Relaxed structures from a DFT study of TiCl4 adsorbed on bare anatase TiO2(001)

They can include metastable forms and reference structures, such as a clean host or a free molecule. Learned potentials proposed many of the starting structures, and made any amorphous part.

A slab (Cl4O72Ti37), relaxed in r2SCAN+rVV10 with the first 54 atoms held:
113
Lattice="11.3252 0 0 0 11.3252 0 0 0 29" pbc="T T F"
O 3.769 2.027 5
O 7.544 2.027 5
O 11.319 2.027 5
O 3.769 5.802 5
O 7.544 5.802 5
O 11.319 5.802 5
O 3.769 9.577 5
O 7.544 9.577 5
O 11.319 9.577 5
Ti 3.769 3.681 5.552
Ti 7.544 3.681 5.552
Ti 11.319 3.681 5.552
Ti 3.769 7.456 5.552
Ti 7.544 7.456 5.552
Ti 11.319 7.456 5.552
Ti 3.769 11.231 5.552
Ti 7.544 11.231 5.552
Ti 11.319 11.231 5.552
O 1.882 0.134 5.915
O 5.657 0.134 5.915
O 9.432 0.134 5.915
O 1.882 3.909 5.915
O 5.657 3.909 5.915
O 9.432 3.909 5.915
O 1.882 7.684 5.915
O 5.657 7.684 5.915
O 9.432 7.684 5.915
O 3.769 3.637 7.476
O 7.544 3.637 7.476
O 11.319 3.637 7.476
O 3.769 7.412 7.476
O 7.544 7.412 7.476
O 11.319 7.412 7.476
O 3.769 11.187 7.476
O 7.544 11.187 7.476
O 11.319 11.187 7.476
Ti 1.881 3.761 7.87
Ti 5.657 3.761 7.87
Ti 9.432 3.761 7.87
Ti 1.881 7.536 7.87
Ti 5.657 7.536 7.87
Ti 9.432 7.536 7.87
Ti 1.881 11.311 7.87
Ti 5.657 11.311 7.87
Ti 9.432 11.311 7.87
O 1.881 1.839 8.29
O 5.657 1.839 8.29
O 9.432 1.839 8.29
O 1.881 5.614 8.29
O 5.657 5.614 8.29
O 9.432 5.614 8.29
O 1.881 9.389 8.29
O 5.657 9.389 8.29
O 9.432 9.389 8.29
O 1.881 7.515 9.834
O 1.881 11.278 9.848
O 1.881 3.733 9.888
O 5.604 3.728 9.866
O 9.483 3.728 9.866
O 5.686 7.497 9.855
O 9.401 7.497 9.855
O 5.677 11.286 9.856
O 9.41 11.286 9.855
Ti 1.881 9.404 10.227
Ti 5.688 9.415 10.239
Ti 9.399 9.415 10.239
Ti 1.881 1.856 10.293
Ti 5.617 1.869 10.295
Ti 9.47 1.869 10.295
Ti 1.881 5.641 10.289
Ti 5.622 5.633 10.284
Ti 9.465 5.633 10.284
O 7.543 9.306 10.632
O 3.778 9.357 10.599
O 11.309 9.357 10.599
O 0.007 1.737 10.694
O 3.755 1.738 10.693
O 7.544 1.791 10.702
O 7.543 5.517 10.7
O 3.764 5.704 10.674
O 11.323 5.704 10.674
O 1.881 9.429 12.184
O 5.675 9.479 12.183
O 9.412 9.479 12.183
O 1.881 1.713 12.318
O 5.621 1.933 12.278
O 9.466 1.933 12.279
O 5.626 5.65 12.278
O 9.461 5.65 12.278
O 1.881 5.953 12.258
Ti 3.783 9.385 12.484
Ti 11.304 9.385 12.484
Ti 7.544 1.731 12.603
Ti 7.543 5.478 12.6
Ti 7.543 9.277 12.577
Ti 3.79 1.584 12.7
Ti 11.298 1.584 12.7
O 0.455 3.835 12.738
O 3.307 3.835 12.738
Ti 3.783 5.876 12.679
Ti 11.304 5.876 12.679
O 7.543 0.053 13.106
O 7.543 3.811 13.117
O 7.543 7.611 13.096
O 3.856 7.668 13.078
O 11.231 7.668 13.078
O 3.831 11.179 13.067
O 11.256 11.178 13.067
Ti 1.881 3.772 13.827
Cl 0.298 2.11 14.994
Cl 3.465 2.11 14.994
Cl 0.322 5.455 15.006
Cl 3.443 5.454 15.006

A slab (Cl4O72Ti37), relaxed in r2SCAN+rVV10 with the first 54 atoms held:
113
Lattice="11.3252 0 0 0 11.3252 0 0 0 29" pbc="T T F"
O 3.769 2.027 5
O 7.544 2.027 5
O 11.319 2.027 5
O 3.769 5.802 5
O 7.544 5.802 5
O 11.319 5.802 5
O 3.769 9.577 5
O 7.544 9.577 5
O 11.319 9.577 5
Ti 3.769 3.681 5.552
Ti 7.544 3.681 5.552
Ti 11.319 3.681 5.552
Ti 3.769 7.456 5.552
Ti 7.544 7.456 5.552
Ti 11.319 7.456 5.552
Ti 3.769 11.231 5.552
Ti 7.544 11.231 5.552
Ti 11.319 11.231 5.552
O 1.882 0.134 5.915
O 5.657 0.134 5.915
O 9.432 0.134 5.915
O 1.882 3.909 5.915
O 5.657 3.909 5.915
O 9.432 3.909 5.915
O 1.882 7.684 5.915
O 5.657 7.684 5.915
O 9.432 7.684 5.915
O 3.769 3.637 7.476
O 7.544 3.637 7.476
O 11.319 3.637 7.476
O 3.769 7.412 7.476
O 7.544 7.412 7.476
O 11.319 7.412 7.476
O 3.769 11.187 7.476
O 7.544 11.187 7.476
O 11.319 11.187 7.476
Ti 1.881 3.761 7.87
Ti 5.657 3.761 7.87
Ti 9.432 3.761 7.87
Ti 1.881 7.536 7.87
Ti 5.657 7.536 7.87
Ti 9.432 7.536 7.87
Ti 1.881 11.311 7.87
Ti 5.657 11.311 7.87
Ti 9.432 11.311 7.87
O 1.881 1.839 8.29
O 5.657 1.839 8.29
O 9.432 1.839 8.29
O 1.881 5.614 8.29
O 5.657 5.614 8.29
O 9.432 5.614 8.29
O 1.881 9.389 8.29
O 5.657 9.389 8.29
O 9.432 9.389 8.29
O 1.882 7.515 9.835
O 1.882 3.736 9.887
O 5.615 3.73 9.875
O 9.475 3.73 9.875
O 5.658 7.494 9.864
O 9.432 7.494 9.864
O 1.882 11.282 9.854
O 5.674 11.284 9.852
O 9.416 11.284 9.852
Ti 1.882 9.399 10.215
Ti 5.691 9.409 10.234
Ti 9.399 9.409 10.234
Ti 1.882 1.86 10.292
Ti 5.618 1.86 10.3
Ti 9.472 1.86 10.3
Ti 1.883 5.63 10.293
Ti 5.607 5.622 10.308
Ti 9.482 5.622 10.309
O 7.545 9.302 10.635
O 3.779 9.384 10.593
O 11.31 9.384 10.593
O 0.014 1.762 10.708
O 3.75 1.762 10.708
O 7.545 1.794 10.703
O 7.545 5.527 10.729
O 0 5.644 10.722
O 3.765 5.644 10.721
O 1.882 5.966 12.201
O 1.882 9.409 12.163
O 5.664 9.531 12.179
O 9.426 9.531 12.179
O 1.882 1.856 12.297
O 5.613 1.854 12.256
O 9.477 1.854 12.256
O 5.612 5.694 12.321
O 9.478 5.694 12.321
Ti 3.781 9.456 12.481
Ti 11.309 9.456 12.481
Ti 7.545 1.723 12.604
Ti 7.545 5.483 12.61
Ti 7.545 9.322 12.585
Ti 0.006 1.505 12.727
Ti 3.759 1.505 12.727
Ti 3.767 6.096 12.742
Ti 11.323 6.096 12.742
O 7.545 0.045 13.129
O 7.545 3.796 13.081
O 7.545 7.666 13.109
O 3.858 7.8 13.219
O 11.232 7.8 13.219
O 0.037 11.142 13.21
O 3.728 11.142 13.21
O 0.431 5.367 14.345
O 3.334 5.367 14.345
Cl 3.879 2.507 14.689
Cl 11.212 2.506 14.689
Ti 1.883 5.591 15.382
Cl 1.882 7.709 15.996
Cl 1.884 4.314 17.165
